Relaxed structures from a DFT study of an adatom of Pt on free-standing monolayer 2H-WSe2

They can include metastable forms and reference structures, such as a clean host or a free molecule. Learned potentials proposed many of the starting structures, and made any amorphous part.

A slab (PtSe72W36, charge -1, net moment 1 μB), relaxed in HSE06:
109
Lattice="19.7233 0 0 -9.8616 17.0809 0 0 0 19" pbc="T T F"
Se -0.012 1.891 6.976
Se 3.289 1.894 6.951
Se 6.575 1.894 6.953
Se 9.861 1.894 6.953
Se 13.147 1.894 6.95
Se 16.448 1.891 6.976
Se -1.643 4.729 6.974
Se 1.641 4.748 6.951
Se 4.929 4.744 6.952
Se 8.218 4.743 6.951
Se 11.507 4.744 6.952
Se 14.795 4.748 6.951
Se -3.283 7.586 6.963
Se -0.003 7.586 6.963
Se 3.284 7.594 6.953
Se 6.573 7.592 6.951
Se 9.863 7.592 6.951
Se 13.152 7.594 6.953
Se -4.928 10.44 6.96
Se -1.643 10.438 6.962
Se 1.642 10.439 6.96
Se 4.927 10.44 6.953
Se 8.218 10.44 6.952
Se 11.509 10.44 6.953
Se -6.577 13.291 6.963
Se -3.287 13.285 6.962
Se 0.001 13.285 6.962
Se 3.29 13.291 6.963
Se 6.571 13.286 6.951
Se 9.866 13.286 6.951
Se -8.232 16.14 6.974
Se -4.937 16.132 6.963
Se -1.643 16.129 6.959
Se 1.65 16.132 6.963
Se 4.945 16.14 6.974
Se 8.218 16.146 6.976
W 3.283 0.004 8.624
W 6.574 -0.001 8.618
W 9.862 -0.001 8.618
W 13.153 0.004 8.624
W 1.649 2.85 8.6
W 4.933 2.845 8.612
W 8.218 2.846 8.613
W 11.503 2.845 8.612
W 14.787 2.85 8.6
W 0.001 5.688 8.624
W 3.287 5.696 8.612
W 6.575 5.694 8.611
W 9.861 5.694 8.611
W 13.15 5.696 8.612
W 16.435 5.688 8.624
W -4.93 8.54 8.619
W -1.643 8.541 8.623
W 1.643 8.54 8.619
W 4.93 8.541 8.613
W 8.218 8.54 8.611
W 11.507 8.541 8.613
W -6.574 11.388 8.619
W -3.286 11.388 8.622
W 0 11.387 8.622
W 3.287 11.388 8.619
W 6.572 11.386 8.612
W 9.864 11.386 8.612
W -4.93 14.234 8.623
W -1.643 14.233 8.622
W 1.644 14.234 8.623
W 4.937 14.236 8.624
W 8.218 14.228 8.6
W 11.5 14.236 8.624
W 16.448 0.007 8.654
W 19.712 0.007 8.654
W 18.08 2.834 8.654
Se 3.283 1.906 10.277
Se 6.574 1.9 10.276
Se 9.863 1.9 10.276
Se 13.154 1.906 10.277
Se -1.643 4.745 10.296
Se 1.648 4.737 10.277
Se 4.931 4.745 10.27
Se 8.218 4.746 10.272
Se 11.505 4.745 10.27
Se 14.788 4.737 10.277
Se -3.288 7.588 10.282
Se 0.002 7.588 10.282
Se 3.289 7.59 10.277
Se 6.576 7.591 10.272
Se 9.861 7.591 10.272
Se 13.148 7.59 10.277
Se -4.932 10.438 10.28
Se -1.643 10.438 10.284
Se 1.645 10.437 10.281
Se 4.933 10.438 10.276
Se 8.218 10.438 10.27
Se 11.504 10.438 10.277
Se -6.578 13.286 10.281
Se -3.287 13.285 10.284
Se 0 13.285 10.284
Se 3.291 13.286 10.281
Se 6.584 13.285 10.277
Se 9.853 13.285 10.277
Se -8.217 16.132 10.296
Se -4.933 16.135 10.281
Se -1.643 16.134 10.28
Se 1.646 16.135 10.281
Se 4.931 16.132 10.296
Se -0.019 1.887 10.354
Se 16.455 1.887 10.354
Se 8.218 16.154 10.354
Pt 18.08 0.95 12.05

A slab (PtSe72W36, charge +1, net moment 1 μB), relaxed in rev-vdW-DF2:
109
Lattice="19.8263 0 0 -9.9132 17.1701 0 0 0 19" pbc="T T F"
Se -1.652 4.777 6.928
Se 1.661 4.772 6.947
Se 14.861 4.772 6.947
Se -3.307 7.635 6.941
Se 0.002 7.635 6.941
Se 3.307 7.63 6.947
Se 6.609 7.626 6.946
Se 9.913 7.626 6.946
Se 13.215 7.63 6.947
Se -4.955 10.495 6.943
Se -1.652 10.497 6.942
Se 1.651 10.495 6.943
Se 4.955 10.489 6.942
Se 8.261 10.484 6.94
Se 11.567 10.489 6.942
Se 6.605 13.346 6.943
Se 9.918 13.346 6.943
Se -6.606 13.354 6.948
Se -3.305 13.361 6.95
Se 0.001 13.361 6.95
Se 3.302 13.354 6.948
Se 8.261 16.199 6.928
Se 0.017 1.903 6.967
Se 3.304 1.912 6.965
Se 6.608 1.91 6.96
Se 9.914 1.91 6.96
Se 13.218 1.912 6.965
Se 16.505 1.903 6.967
Se 4.959 4.767 6.955
Se 8.261 4.766 6.954
Se 11.563 4.767 6.955
Se -8.258 16.214 6.957
Se -4.959 16.223 6.96
Se -1.652 16.221 6.958
Se 1.654 16.223 6.96
Se 4.954 16.214 6.958
W 3.301 0 8.647
W 6.608 0.004 8.642
W 9.914 0.004 8.642
W 13.221 0 8.647
W -1.652 2.877 8.602
W 1.666 2.887 8.649
W 4.96 2.864 8.645
W 8.261 2.862 8.641
W 11.562 2.864 8.645
W 14.857 2.887 8.649
W -3.301 5.726 8.622
W -0.003 5.726 8.622
W 3.308 5.726 8.634
W 6.611 5.724 8.635
W 9.911 5.724 8.635
W 13.214 5.726 8.634
W -4.957 8.588 8.626
W -1.652 8.587 8.621
W 1.653 8.588 8.626
W 4.958 8.585 8.627
W 8.261 8.581 8.627
W 11.564 8.585 8.627
W -6.608 11.443 8.626
W -3.304 11.448 8.627
W 0 11.448 8.627
W 3.303 11.443 8.626
W 6.609 11.438 8.623
W 9.913 11.438 8.623
W -4.958 14.309 8.635
W -1.652 14.308 8.635
W 1.654 14.309 8.635
W 4.955 14.301 8.631
W 8.261 14.298 8.622
W 11.567 14.301 8.631
W 6.632 17.14 8.635
W 9.89 17.139 8.635
Se -0.009 1.873 10.306
Se 3.312 1.91 10.327
Se 6.612 1.909 10.326
Se 9.911 1.909 10.326
Se 13.21 1.91 10.327
Se 16.531 1.873 10.306
Se -1.652 4.774 10.301
Se 1.651 4.793 10.32
Se 4.959 4.777 10.321
Se 8.261 4.772 10.32
Se 11.563 4.777 10.321
Se 14.871 4.793 10.32
Se -3.303 7.635 10.305
Se -0.001 7.635 10.305
Se 3.305 7.639 10.311
Se 6.609 7.634 10.313
Se 9.913 7.634 10.312
Se 13.217 7.639 10.311
Se -4.955 10.493 10.309
Se -1.652 10.492 10.306
Se 1.65 10.493 10.309
Se 4.957 10.491 10.308
Se 8.261 10.488 10.308
Se 11.565 10.491 10.308
Se -6.608 13.347 10.313
Se 3.304 13.347 10.313
Se 6.609 13.341 10.306
Se 9.913 13.341 10.306
Se -3.305 13.352 10.314
Se 0.001 13.352 10.314
Se -8.265 16.2 10.319
Se -4.956 16.213 10.323
Se -1.652 16.213 10.321
Se 1.652 16.213 10.323
Se 4.961 16.2 10.319
Se 8.261 16.185 10.325
Pt 18.175 1.947 12.072

A slab (PtSe72W36), relaxed in rev-vdW-DF2:
109
Lattice="19.8263 0 0 -9.9132 17.1701 0 0 0 19" pbc="T T F"
Se 3.294 1.902 7.228
Se 6.6 1.91 7.189
Se 9.913 1.91 7.174
Se 13.226 1.91 7.189
Se 16.532 1.902 7.228
Se -1.65 4.756 7.207
Se 1.65 4.756 7.207
Se 4.954 4.761 7.19
Se 8.26 4.769 7.175
Se 11.566 4.769 7.175
Se 14.872 4.761 7.189
Se -3.304 7.628 7.174
Se 0 7.622 7.183
Se 3.304 7.628 7.175
Se 6.611 7.63 7.174
Se 9.913 7.632 7.175
Se 13.216 7.63 7.174
Se -4.959 10.494 7.175
Se -1.653 10.492 7.171
Se 1.653 10.492 7.171
Se 4.959 10.494 7.175
Se 8.267 10.499 7.19
Se 11.559 10.499 7.19
Se -6.619 13.363 7.207
Se -3.313 13.359 7.183
Se 0 13.356 7.171
Se 3.313 13.359 7.183
Se 6.619 13.363 7.207
Se 9.913 13.366 7.228
Se -4.969 16.221 7.207
Se -1.655 16.218 7.174
Se 1.655 16.218 7.174
Se 4.969 16.221 7.207
Se 0 1.865 7.32
Se -8.298 16.237 7.32
Se 8.298 16.237 7.32
W 3.337 0.012 8.926
W 6.621 0 8.868
W 9.913 0 8.854
W 13.206 0 8.868
W 16.489 0.012 8.926
W 1.679 2.884 8.926
W 4.96 2.864 8.887
W 8.263 2.864 8.859
W 11.563 2.864 8.859
W 14.866 2.863 8.887
W 18.148 2.884 8.926
W -3.31 5.734 8.868
W 0 5.729 8.883
W 3.31 5.734 8.868
W 6.612 5.725 8.859
W 9.913 5.723 8.855
W 13.215 5.725 8.859
W -4.957 8.585 8.854
W -1.654 8.588 8.856
W 1.654 8.588 8.856
W 4.957 8.585 8.854
W 8.261 8.582 8.859
W 11.565 8.582 8.859
W -6.603 11.437 8.868
W -3.303 11.444 8.856
W 0 11.447 8.851
W 3.303 11.444 8.856
W 6.603 11.437 8.868
W 9.913 11.443 8.888
W -4.951 14.305 8.883
W -1.649 14.308 8.855
W 1.649 14.308 8.855
W 4.951 14.305 8.883
W 8.255 14.274 8.926
W 11.571 14.275 8.926
W 0 0 9.043
Se 9.913 1.907 10.538
Se 8.265 4.772 10.539
Se 11.562 4.772 10.539
Se -3.308 7.645 10.541
Se 0 7.649 10.545
Se 3.308 7.645 10.541
Se 6.608 7.632 10.538
Se 9.913 7.627 10.539
Se 13.218 7.632 10.538
Se -4.947 10.483 10.541
Se -1.649 10.495 10.535
Se 1.649 10.495 10.535
Se 4.947 10.483 10.541
Se -3.288 13.345 10.545
Se 3.288 13.345 10.545
Se 0 13.351 10.535
Se -1.639 16.213 10.541
Se 1.638 16.213 10.541
Se 3.329 1.922 10.6
Se 6.626 1.91 10.552
Se 13.2 1.91 10.551
Se 16.498 1.922 10.6
Se -1.672 4.818 10.574
Se 1.672 4.818 10.574
Se 4.967 4.784 10.552
Se 14.86 4.783 10.551
Se 8.254 10.477 10.552
Se 11.572 10.477 10.552
Se -6.576 13.313 10.574
Se 6.576 13.313 10.574
Se 9.913 13.327 10.6
Se -4.904 16.209 10.574
Se 4.904 16.209 10.573
Se 0 2.123 10.683
Se -8.074 16.109 10.683
Se 8.074 16.109 10.683
Pt 19.823 -0.001 11.829

A slab (PtSe72W36, charge -1, net moment 1 μB), relaxed in rev-vdW-DF2:
109
Lattice="19.8263 0 0 -9.9132 17.1701 0 0 0 19" pbc="T T F"
Se 3.293 1.901 7.135
Se 6.601 1.908 7.103
Se 9.913 1.908 7.094
Se 13.225 1.908 7.103
Se 16.533 1.901 7.135
Se -1.649 4.756 7.118
Se 1.649 4.756 7.118
Se 4.953 4.763 7.103
Se 8.259 4.769 7.094
Se 11.567 4.769 7.094
Se 14.874 4.763 7.103
Se -3.303 7.629 7.095
Se 0 7.624 7.101
Se 3.303 7.629 7.095
Se 6.609 7.632 7.094
Se 9.913 7.633 7.094
Se 13.218 7.632 7.094
Se -4.958 10.496 7.095
Se -1.652 10.493 7.092
Se 1.653 10.493 7.092
Se 4.958 10.496 7.095
Se 8.265 10.5 7.103
Se 11.562 10.5 7.103
Se -6.619 13.364 7.118
Se -3.311 13.359 7.101
Se 0 13.355 7.092
Se 3.311 13.359 7.101
Se 6.619 13.364 7.118
Se 9.913 13.368 7.135
Se -4.97 16.221 7.119
Se -1.655 16.217 7.095
Se 1.655 16.217 7.095
Se 4.97 16.221 7.119
Se 0 1.864 7.206
Se -8.299 16.239 7.206
Se 8.299 16.239 7.206
W 3.321 0.001 8.826
W 6.616 0 8.784
W 9.913 -0.002 8.774
W 13.21 0 8.784
W 16.506 0.001 8.826
W -1.661 2.876 8.826
W 1.661 2.876 8.826
W 4.961 2.865 8.793
W 8.262 2.862 8.776
W 11.565 2.862 8.776
W 14.865 2.864 8.793
W -3.308 5.73 8.784
W 0 5.727 8.794
W 3.308 5.73 8.784
W 6.609 5.724 8.776
W 9.913 5.724 8.773
W 13.217 5.724 8.776
W -4.955 8.586 8.774
W -1.652 8.588 8.776
W 1.652 8.588 8.776
W 4.955 8.586 8.774
W 8.261 8.585 8.776
W 11.566 8.585 8.776
W -6.605 11.441 8.784
W -3.302 11.446 8.776
W 0 11.447 8.773
W 3.302 11.446 8.776
W 6.605 11.441 8.784
W 9.913 11.442 8.793
W -8.253 14.294 8.826
W -4.953 14.307 8.794
W -1.65 14.308 8.776
W 1.65 14.308 8.776
W 4.953 14.307 8.794
W 8.253 14.294 8.826
W 0 0 8.938
Se 3.32 1.917 10.501
Se 6.618 1.91 10.465
Se 9.913 1.908 10.456
Se 13.208 1.91 10.465
Se 16.507 1.917 10.501
Se -1.663 4.801 10.484
Se 1.663 4.801 10.484
Se 4.963 4.777 10.465
Se 8.263 4.771 10.455
Se 11.563 4.771 10.455
Se 14.863 4.777 10.465
Se -3.306 7.64 10.459
Se 0 7.643 10.462
Se 3.306 7.64 10.459
Se 6.608 7.632 10.456
Se 9.913 7.629 10.455
Se 13.218 7.632 10.456
Se -4.95 10.488 10.459
Se -1.65 10.495 10.456
Se 1.65 10.495 10.456
Se 4.95 10.488 10.459
Se 8.258 10.484 10.465
Se 11.568 10.484 10.465
Se -6.587 13.33 10.484
Se -3.294 13.349 10.462
Se 3.294 13.349 10.462
Se 6.587 13.33 10.484
Se 9.913 13.337 10.501
Se 0 13.352 10.456
Se -4.924 16.21 10.484
Se -1.644 16.214 10.459
Se 1.644 16.214 10.459
Se 4.924 16.21 10.484
Se 0 2.055 10.599
Se -8.133 16.143 10.6
Se 8.133 16.143 10.599
Pt 0 0.004 11.908

A slab (PtSe72W36, charge -2), relaxed in rev-vdW-DF2:
109
Lattice="19.8263 0 0 -9.9132 17.1701 0 0 0 19" pbc="T T F"
Se -0.026 1.893 6.927
Se 3.303 1.902 6.887
Se 6.609 1.9 6.89
Se 9.913 1.901 6.89
Se 13.219 1.902 6.887
Se 16.548 1.893 6.927
Se -1.652 4.735 6.931
Se 1.647 4.771 6.887
Se 4.953 4.767 6.888
Se 8.261 4.767 6.885
Se 11.57 4.767 6.888
Se 14.875 4.771 6.887
Se -3.297 7.62 6.906
Se -0.007 7.62 6.906
Se 3.298 7.635 6.89
Se 6.607 7.632 6.885
Se 9.916 7.632 6.885
Se 13.224 7.635 6.89
Se -4.953 10.495 6.9
Se -1.652 10.493 6.903
Se 1.648 10.495 6.9
Se 4.95 10.496 6.89
Se 8.261 10.497 6.888
Se 11.572 10.496 6.89
Se -6.615 13.367 6.906
Se -3.304 13.355 6.903
Se 0 13.355 6.903
Se 3.311 13.367 6.906
Se 6.605 13.359 6.887
Se 9.917 13.359 6.887
Se -8.291 16.234 6.932
Se -4.97 16.216 6.907
Se -1.652 16.212 6.9
Se 1.666 16.216 6.906
Se 4.987 16.234 6.931
Se 8.261 16.246 6.927
W 1.653 2.862 8.548
W 14.87 2.862 8.547
W 8.261 14.308 8.548
W 3.298 0.01 8.588
W 13.225 0.01 8.588
W 16.549 0.016 8.649
W 19.799 0.016 8.649
W 18.174 2.83 8.649
W 4.959 2.857 8.567
W 8.261 2.86 8.569
W 11.563 2.857 8.567
W 0.005 5.712 8.587
W 3.302 5.728 8.566
W 6.61 5.724 8.564
W 9.913 5.724 8.564
W 13.221 5.728 8.567
W 16.517 5.712 8.588
W -4.954 8.585 8.577
W -1.652 8.587 8.585
W 1.65 8.585 8.577
W 4.955 8.586 8.568
W 8.261 8.584 8.563
W 11.567 8.586 8.569
W -6.607 11.449 8.577
W -3.303 11.448 8.584
W -0.002 11.448 8.583
W 3.303 11.449 8.577
W 6.604 11.447 8.566
W 9.918 11.447 8.566
W -4.955 14.307 8.586
W -1.652 14.307 8.584
W 1.65 14.307 8.585
W 4.969 14.309 8.588
W 11.553 14.309 8.588
W -3.306 17.168 8.578
W 0.002 17.168 8.578
Se 4.956 4.77 10.241
Se 8.261 4.772 10.246
Se 11.566 4.769 10.242
Se 6.611 7.63 10.246
Se 9.911 7.63 10.246
Se 8.261 10.493 10.241
Se 3.293 1.923 10.255
Se 6.607 1.91 10.253
Se 9.915 1.91 10.253
Se 13.229 1.922 10.255
Se -1.652 4.771 10.291
Se 1.66 4.753 10.255
Se 14.863 4.752 10.255
Se -3.306 7.625 10.261
Se 0.002 7.625 10.261
Se 3.305 7.629 10.252
Se 13.217 7.628 10.253
Se -4.959 10.492 10.259
Se -1.652 10.494 10.267
Se 1.655 10.492 10.258
Se 4.959 10.494 10.252
Se 11.563 10.494 10.253
Se -6.615 13.356 10.262
Se -3.303 13.354 10.267
Se -0.001 13.354 10.267
Se 3.311 13.356 10.261
Se 6.627 13.356 10.255
Se 9.895 13.356 10.255
Se -8.259 16.215 10.291
Se -4.961 16.221 10.262
Se -1.652 16.219 10.259
Se 1.657 16.221 10.261
Se 4.955 16.215 10.291
Se -0.023 1.894 10.391
Se 16.546 1.894 10.391
Se 8.261 16.243 10.39
Pt 18.174 0.955 12.115
